Relaxed crystal structures

Gd2C3 (I-43d), relaxed in r2SCAN:
{"group": "I-43d", "cell": {"a": 8.345}, "sites": [["Gd", "16c", 0.0514, 0.0514, 0.0514], ["C", "24d", 0.2956, 0, 0.25]]}

GdNiC2 (Amm2), relaxed in LDA:
{"group": "Amm2", "cell": {"a": 3.585, "b": 4.458, "c": 5.892}, "sites": [["Gd", "2a", 0, 0, 0], ["Ni", "2b", 0.5, 0, 0.6109], ["C", "4e", 0.5, 0.1529, 0.3003]]}

Gd3OsC4 (Immm), relaxed in r2SCAN:
{"group": "Immm", "cell": {"a": 3.834, "b": 4.538, "c": 13.177}, "sites": [["Os", "2a", 0, 0, 0], ["Gd", "2c", 0.5, 0.5, 0], ["Gd", "4j", 0.5, 0, 0.1868], ["C", "8l", 0, 0.3421, 0.122]]}

GdMoC2 (Pnma), relaxed in LDA:
{"group": "Pnma", "cell": {"a": 5.632, "b": 3.371, "c": 10.621}, "sites": [["Gd", "4c", 0.0851, 0.25, 0.1383], ["Mo", "4c", 0.4073, 0.25, 0.8921], ["C", "4c", 0.1588, 0.25, 0.7517], ["C", "4c", 0.72, 0.25, 0.0176]]}

GdMoC2 (P63/mmc), relaxed in LDA:
{"group": "P6_3/mmc", "cell": {"a": 3.423, "c": 9.924}, "sites": [["Gd", "2a", 0, 0, 0], ["Mo", "2c", "1/3", "2/3", 0.25], ["C", "4f", "2/3", "1/3", 0.1712]]}

GdMoC2 (P63/mmc), relaxed in r2SCAN:
{"group": "P6_3/mmc", "cell": {"a": 3.489, "c": 10.041}, "sites": [["Gd", "2a", 0, 0, 0], ["Mo", "2c", "1/3", "2/3", 0.25], ["C", "4f", "2/3", "1/3", 0.1729]]}

GdCrC2 (P63/mmc), relaxed in r2SCAN:
{"group": "P6_3/mmc", "cell": {"a": 3.402, "c": 9.787}, "sites": [["Gd", "2a", 0, 0, 0], ["Cr", "2c", "1/3", "2/3", 0.25], ["C", "4f", "2/3", "1/3", 0.1743]]}

GdVC2 (P63/mmc), relaxed in r2SCAN:
{"group": "P6_3/mmc", "cell": {"a": 3.377, "c": 10.01}, "sites": [["Gd", "2a", 0, 0, 0], ["V", "2c", "1/3", "2/3", 0.25], ["C", "4f", "2/3", "1/3", 0.1728]]}

GdNbC2 (P63/mmc), relaxed in r2SCAN:
{"group": "P6_3/mmc", "cell": {"a": 3.535, "c": 10.193}, "sites": [["Gd", "2a", 0, 0, 0], ["Nb", "2c", "1/3", "2/3", 0.25], ["C", "4f", "2/3", "1/3", 0.1683]]}
